Relaxed surfaces of HfAl4C4 (P-3m1)

Miller indices refer to the conventional cell with roughly a = 3.3 Å, c = 21.9 Å. A slab's termination, or an adsorbate's site, needn't be the most stable one. Unless it was free, the lattice is the bulk crystal's, which may come from another functional.

A (0001) slab (8 Al, 8 C and 2 Hf atoms), relaxed in RPBE with the first 14 atoms held:
18
Lattice="3.3601 0 0 -1.6801 2.91 0 0 0 35.3032" pbc="T T F"
Al 0 0 6.353
C 1.68 0.97 6.565
Al 1.68 0.97 8.534
C 0 0 9.549
Al 0 1.94 10.558
C 0 1.94 12.499
Al 0 0 12.847
Al 0 1.94 14.72
C 0 0 15.037
Al 0 0 16.996
C 0 1.94 17.91
Hf 1.68 0.97 19.297
C 0 0 20.637
Hf 0 1.94 21.976
C 1.68 0.97 23.364
Al 0 0 24.283
C 0 0 26.27
Al 1.68 0.97 26.466

A (0001) slab with N added as an adsorbate (24 Al, 24 C, 6 Hf and 1 N atoms), relaxed in RPBE with the first 42 atoms held:
55
Lattice="0 5.8199 0 -5.0402 2.91 0 0 0 35.3032" pbc="T T F"
Al 0 0 6.353
Al -1.68 2.91 6.353
Al -3.36 5.82 6.353
C -1.68 0.97 6.565
C -3.36 3.88 6.565
C 0 3.88 6.565
Al -1.68 0.97 8.534
Al -3.36 3.88 8.534
Al 0 3.88 8.534
C 0 0 9.549
C -1.68 2.91 9.549
C -3.36 5.82 9.549
Al -3.36 1.94 10.558
Al 0 1.94 10.558
Al -1.68 4.85 10.558
C -3.36 1.94 12.499
C 0 1.94 12.499
C -1.68 4.85 12.499
Al 0 0 12.847
Al -1.68 2.91 12.847
Al -3.36 5.82 12.847
Al -3.36 1.94 14.72
Al 0 1.94 14.72
Al -1.68 4.85 14.72
C 0 0 15.037
C -1.68 2.91 15.037
C -3.36 5.82 15.037
Al 0 0 16.996
Al -1.68 2.91 16.996
Al -3.36 5.82 16.996
C -3.36 1.94 17.91
C 0 1.94 17.91
C -1.68 4.85 17.91
Hf -1.68 0.97 19.297
Hf -3.36 3.88 19.297
Hf 0 3.88 19.297
C 0 0 20.637
C -1.68 2.91 20.637
C -3.36 5.82 20.637
Hf -3.36 1.94 21.976
Hf 0 1.94 21.976
Hf -1.68 4.85 21.976
C -3.35 3.884 23.379
C -1.679 6.779 23.379
C -0.003 3.881 23.469
Al -3.347 5.812 24.227
Al -1.723 2.872 24.288
Al -5.029 2.967 24.288
C -3.448 5.871 26.197
C -0.004 0.054 26.295
C -1.729 2.886 26.295
Al -0.161 3.973 26.374
Al -1.639 1 26.684
Al -3.366 3.829 26.684
N -2.917 5.564 27.456

A (0001) slab with N added as an adsorbate (24 Al, 24 C, 6 Hf and 1 N atoms), relaxed in RPBE with the first 42 atoms held:
55
Lattice="0 5.8199 0 -5.0402 2.91 0 0 0 35.3032" pbc="T T F"
Al -1.68 0.97 6.338
Al -3.36 3.88 6.338
Al 0 3.88 6.338
C 0 0 6.533
C -1.68 2.91 6.533
C -3.36 5.82 6.533
Al 0 0 8.52
Al -1.68 2.91 8.52
Al -3.36 5.82 8.52
C -1.68 0.97 9.439
C -3.36 3.88 9.439
C 0 3.88 9.439
Hf -3.36 1.94 10.827
Hf 0 1.94 10.827
Hf -1.68 4.85 10.827
C 0 0 12.166
C -1.68 2.91 12.166
C -3.36 5.82 12.166
Hf -1.68 0.97 13.506
Hf -3.36 3.88 13.506
Hf 0 3.88 13.506
C -3.36 1.94 14.893
C 0 1.94 14.893
C -1.68 4.85 14.893
Al 0 0 15.807
Al -1.68 2.91 15.807
Al -3.36 5.82 15.807
C 0 0 17.766
C -1.68 2.91 17.766
C -3.36 5.82 17.766
Al -3.36 1.94 18.083
Al 0 1.94 18.083
Al -1.68 4.85 18.083
Al 0 0 19.956
Al -1.68 2.91 19.956
Al -3.36 5.82 19.956
C -3.36 1.94 20.305
C 0 1.94 20.305
C -1.68 4.85 20.305
Al -3.36 1.94 22.245
Al 0 1.94 22.245
Al -1.68 4.85 22.245
C -5.035 2.907 23.253
C -1.68 2.916 23.253
C -3.363 5.818 23.306
Al -1.673 0.974 24.199
Al -3.362 3.827 24.302
Al -0.047 3.905 24.302
C -1.781 6.731 26.09
C -3.407 3.82 26.296
C -0.076 3.869 26.296
Al -3.514 5.731 26.469
Al -1.727 2.9 26.68
Al -0.032 5.784 26.68
N -1.376 1.145 27.457

A (0001) slab with N added as an adsorbate (24 Al, 24 C, 6 Hf and 1 N atoms), relaxed in RPBE with the first 42 atoms held:
55
Lattice="0 5.8199 0 -5.0402 2.91 0 0 0 35.3032" pbc="T T F"
Al -1.68 0.97 6.338
Al -3.36 3.88 6.338
Al 0 3.88 6.338
C 0 0 6.533
C -1.68 2.91 6.533
C -3.36 5.82 6.533
Al 0 0 8.52
Al -1.68 2.91 8.52
Al -3.36 5.82 8.52
C -1.68 0.97 9.439
C -3.36 3.88 9.439
C 0 3.88 9.439
Hf -3.36 1.94 10.827
Hf 0 1.94 10.827
Hf -1.68 4.85 10.827
C 0 0 12.166
C -1.68 2.91 12.166
C -3.36 5.82 12.166
Hf -1.68 0.97 13.506
Hf -3.36 3.88 13.506
Hf 0 3.88 13.506
C -3.36 1.94 14.893
C 0 1.94 14.893
C -1.68 4.85 14.893
Al 0 0 15.807
Al -1.68 2.91 15.807
Al -3.36 5.82 15.807
C 0 0 17.766
C -1.68 2.91 17.766
C -3.36 5.82 17.766
Al -3.36 1.94 18.083
Al 0 1.94 18.083
Al -1.68 4.85 18.083
Al 0 0 19.956
Al -1.68 2.91 19.956
Al -3.36 5.82 19.956
C -3.36 1.94 20.305
C 0 1.94 20.305
C -1.68 4.85 20.305
Al -3.36 1.94 22.245
Al 0 1.94 22.245
Al -1.68 4.85 22.245
C -1.666 2.902 23.259
C -3.36 5.836 23.259
C -0.014 5.812 23.259
Al -3.36 3.88 24.128
Al -1.68 0.97 24.342
Al 0 3.88 24.342
C -3.36 3.88 25.975
C -1.68 0.97 26.37
C 0 3.88 26.37
Al -1.678 2.909 26.69
Al -3.36 5.822 26.69
Al -0.002 5.819 26.69
N -3.36 3.88 27.421

A (0001) slab with O added as an adsorbate (32 Al, 32 C, 8 Hf and 1 O atoms), relaxed in r2SCAN with the first 36 atoms held:
73
Lattice="6.652 0 0 -3.326 5.7608 0 0 0 35.0917" pbc="T T F"
Al 1.663 0.96 6.335
Al 4.989 0.96 6.335
Al 0 3.841 6.335
Al 3.326 3.841 6.335
C 0 0 6.544
C 3.326 0 6.544
C -1.663 2.88 6.544
C 1.663 2.88 6.544
Al 0 0 8.501
Al 3.326 0 8.501
Al -1.663 2.88 8.501
Al 1.663 2.88 8.501
C 1.663 0.96 9.416
C 4.989 0.96 9.416
C 0 3.841 9.416
C 3.326 3.841 9.416
Hf 0 1.92 10.789
Hf 3.326 1.92 10.789
Hf -1.663 4.801 10.789
Hf 1.663 4.801 10.789
C 0 0 12.122
C 3.326 0 12.122
C -1.663 2.88 12.122
C 1.663 2.88 12.122
Hf 1.663 0.96 13.456
Hf 4.989 0.96 13.456
Hf 0 3.841 13.456
Hf 3.326 3.841 13.456
C 0 1.92 14.823
C 3.326 1.92 14.823
C -1.663 4.801 14.823
C 1.663 4.801 14.823
Al 0 0 15.74
Al 3.326 0 15.74
Al -1.663 2.88 15.74
Al 1.663 2.88 15.74
C 3.326 0 17.674
C 6.651 0 17.675
C 1.663 2.881 17.675
C 4.988 2.879 17.675
Al 0.001 1.921 17.995
Al 3.325 1.92 17.992
Al -1.664 4.8 17.993
Al 1.663 4.8 17.992
Al 3.327 0.001 19.821
Al 6.648 0 19.827
Al 1.664 2.881 19.83
Al 4.987 2.877 19.827
C 0.001 1.921 20.177
C 3.324 1.918 20.184
C -1.663 4.8 20.167
C 1.66 4.8 20.184
Al -0.013 1.913 22.093
Al 3.328 1.91 22.104
Al -1.656 4.805 22.073
Al 1.655 4.807 22.104
C 6.643 0.006 23.07
C 1.674 2.887 23.121
C 4.99 2.869 23.07
C -0.008 5.756 23.101
Al 3.368 3.865 24.043
Al 1.634 0.924 24.075
Al -0.046 3.833 24.075
Al 4.981 0.955 24.153
C 3.117 3.72 25.918
C 1.577 0.868 26.001
C -0.123 3.812 26.001
C 4.934 0.928 26.132
Al 1.457 2.761 26.189
Al -0.069 5.721 26.284
Al 4.896 2.871 26.392
Al 3.271 5.685 26.392
O 3.774 4.099 27.273

A (0001) slab with O added as an adsorbate (32 Al, 32 C, 8 Hf and 1 O atoms), relaxed in r2SCAN with the first 36 atoms held:
73
Lattice="6.652 0 0 -3.326 5.7608 0 0 0 35.0917" pbc="T T F"
Al 0 0 6.343
Al 3.326 0 6.343
Al -1.663 2.88 6.343
Al 1.663 2.88 6.343
C 1.663 0.96 6.568
C 4.989 0.96 6.568
C 0 3.841 6.568
C 3.326 3.841 6.568
Al 1.663 0.96 8.508
Al 4.989 0.96 8.508
Al 0 3.841 8.508
Al 3.326 3.841 8.508
C 0 0 9.507
C 3.326 0 9.507
C -1.663 2.88 9.507
C 1.663 2.88 9.507
Al 0 1.92 10.503
Al 3.326 1.92 10.503
Al -1.663 4.801 10.503
Al 1.663 4.801 10.503
C 0 1.92 12.418
C 3.326 1.92 12.418
C -1.663 4.801 12.418
C 1.663 4.801 12.418
Al 0 0 12.765
Al 3.326 0 12.765
Al -1.663 2.88 12.765
Al 1.663 2.88 12.765
Al 0 1.92 14.597
Al 3.326 1.92 14.597
Al -1.663 4.801 14.597
Al 1.663 4.801 14.597
C 0 0 14.921
C 3.326 0 14.921
C -1.663 2.88 14.921
C 1.663 2.88 14.921
Al 3.329 0.002 16.857
Al 6.65 0.001 16.857
Al 1.664 2.881 16.855
Al 4.989 2.879 16.857
C 0.003 1.922 17.765
C 3.326 1.921 17.762
C -1.661 4.802 17.766
C 1.664 4.8 17.762
Hf 1.664 0.962 19.136
Hf 0.002 3.841 19.136
Hf 3.326 3.84 19.139
Hf 4.99 0.96 19.152
C 3.329 0.002 20.47
C 6.65 0.001 20.469
C 1.666 2.882 20.477
C 4.988 2.878 20.469
Hf 0.009 1.926 21.807
Hf 3.325 1.927 21.808
Hf -1.66 4.802 21.784
Hf 1.668 4.797 21.808
C 1.663 0.966 23.156
C 4.982 0.956 23.215
C 0.005 3.838 23.156
C 3.328 3.841 23.187
Al 0.037 0.001 24.079
Al -1.644 2.912 24.079
Al 1.668 2.883 24.139
Al -0.039 5.738 24.054
C 0.113 0.021 26.023
C 3.529 0.117 25.956
C -1.588 2.968 26.023
C 1.709 2.907 26.134
Al 5.19 1.076 26.191
Al 3.384 3.874 26.283
Al 1.74 0.965 26.402
Al 0.043 3.905 26.402
O -0.467 5.491 27.289

A (0001) slab with C added as an adsorbate (24 Al, 25 C and 6 Hf atoms), relaxed in RPBE with the first 42 atoms held:
55
Lattice="0 5.8199 0 -5.0402 2.91 0 0 0 35.3032" pbc="T T F"
Al 0 0 6.353
Al -1.68 2.91 6.353
Al -3.36 5.82 6.353
C -1.68 0.97 6.565
C -3.36 3.88 6.565
C 0 3.88 6.565
Al -1.68 0.97 8.534
Al -3.36 3.88 8.534
Al 0 3.88 8.534
C 0 0 9.549
C -1.68 2.91 9.549
C -3.36 5.82 9.549
Al -3.36 1.94 10.558
Al 0 1.94 10.558
Al -1.68 4.85 10.558
C -3.36 1.94 12.499
C 0 1.94 12.499
C -1.68 4.85 12.499
Al 0 0 12.847
Al -1.68 2.91 12.847
Al -3.36 5.82 12.847
Al -3.36 1.94 14.72
Al 0 1.94 14.72
Al -1.68 4.85 14.72
C 0 0 15.037
C -1.68 2.91 15.037
C -3.36 5.82 15.037
Al 0 0 16.996
Al -1.68 2.91 16.996
Al -3.36 5.82 16.996
C -3.36 1.94 17.91
C 0 1.94 17.91
C -1.68 4.85 17.91
Hf -1.68 0.97 19.297
Hf -3.36 3.88 19.297
Hf 0 3.88 19.297
C 0 0 20.637
C -1.68 2.91 20.637
C -3.36 5.82 20.637
Hf -3.36 1.94 21.976
Hf 0 1.94 21.976
Hf -1.68 4.85 21.976
C -0.007 3.884 23.416
C -1.68 6.782 23.416
C -3.349 3.886 23.516
Al -0.009 5.815 24.182
Al -1.633 2.866 24.287
Al -3.375 5.882 24.287
C -5.034 2.913 26.178
C -1.695 2.863 26.31
Al -3.246 3.946 26.321
C -3.408 5.831 26.31
Al -0.042 3.704 26.765
Al -1.853 6.841 26.765
C -0.371 5.606 27.451

A (0001) slab with C added as an adsorbate (24 Al, 25 C and 6 Hf atoms), relaxed in RPBE with the first 42 atoms held:
55
Lattice="0 5.8199 0 -5.0402 2.91 0 0 0 35.3032" pbc="T T F"
Al 0 0 6.353
Al -1.68 2.91 6.353
Al -3.36 5.82 6.353
C -1.68 0.97 6.565
C -3.36 3.88 6.565
C 0 3.88 6.565
Al -1.68 0.97 8.534
Al -3.36 3.88 8.534
Al 0 3.88 8.534
C 0 0 9.549
C -1.68 2.91 9.549
C -3.36 5.82 9.549
Al -3.36 1.94 10.558
Al 0 1.94 10.558
Al -1.68 4.85 10.558
C -3.36 1.94 12.499
C 0 1.94 12.499
C -1.68 4.85 12.499
Al 0 0 12.847
Al -1.68 2.91 12.847
Al -3.36 5.82 12.847
Al -3.36 1.94 14.72
Al 0 1.94 14.72
Al -1.68 4.85 14.72
C 0 0 15.037
C -1.68 2.91 15.037
C -3.36 5.82 15.037
Al 0 0 16.996
Al -1.68 2.91 16.996
Al -3.36 5.82 16.996
C -3.36 1.94 17.91
C 0 1.94 17.91
C -1.68 4.85 17.91
Hf -1.68 0.97 19.297
Hf -3.36 3.88 19.297
Hf 0 3.88 19.297
C 0 0 20.637
C -1.68 2.91 20.637
C -3.36 5.82 20.637
Hf -3.36 1.94 21.976
Hf 0 1.94 21.976
Hf -1.68 4.85 21.976
C -1.692 0.977 23.432
C -3.348 3.887 23.431
C 0 3.866 23.432
Al 0 0 24.139
Al -1.68 2.91 24.322
Al -3.36 5.82 24.322
C 0 0 26.076
C -1.681 2.91 26.382
C -3.361 5.819 26.382
Al -0.001 3.76 26.727
Al -3.258 3.939 26.729
Al -1.784 6.849 26.727
C -5.039 2.91 27.425

A (0001) slab with C added as an adsorbate (24 Al, 25 C and 6 Hf atoms), relaxed in RPBE with the first 42 atoms held:
55
Lattice="0 5.8199 0 -5.0402 2.91 0 0 0 35.3032" pbc="T T F"
Al -1.68 0.97 6.338
Al -3.36 3.88 6.338
Al 0 3.88 6.338
C 0 0 6.533
C -1.68 2.91 6.533
C -3.36 5.82 6.533
Al 0 0 8.52
Al -1.68 2.91 8.52
Al -3.36 5.82 8.52
C -1.68 0.97 9.439
C -3.36 3.88 9.439
C 0 3.88 9.439
Hf -3.36 1.94 10.827
Hf 0 1.94 10.827
Hf -1.68 4.85 10.827
C 0 0 12.166
C -1.68 2.91 12.166
C -3.36 5.82 12.166
Hf -1.68 0.97 13.506
Hf -3.36 3.88 13.506
Hf 0 3.88 13.506
C -3.36 1.94 14.893
C 0 1.94 14.893
C -1.68 4.85 14.893
Al 0 0 15.807
Al -1.68 2.91 15.807
Al -3.36 5.82 15.807
C 0 0 17.766
C -1.68 2.91 17.766
C -3.36 5.82 17.766
Al -3.36 1.94 18.083
Al 0 1.94 18.083
Al -1.68 4.85 18.083
Al 0 0 19.956
Al -1.68 2.91 19.956
Al -3.36 5.82 19.956
C -3.36 1.94 20.305
C 0 1.94 20.305
C -1.68 4.85 20.305
Al -3.36 1.94 22.245
Al 0 1.94 22.245
Al -1.68 4.85 22.245
C -1.668 2.903 23.291
C -3.36 5.834 23.291
C -0.012 5.813 23.292
Al -3.36 3.88 24.124
Al -1.681 0.97 24.342
Al 0 3.879 24.342
C -3.363 3.878 26.015
C -0.003 3.878 26.367
C -1.683 6.788 26.367
Al -1.61 2.866 26.753
Al -0.077 5.775 26.752
Al -3.363 5.902 26.753
C -3.364 3.878 27.394
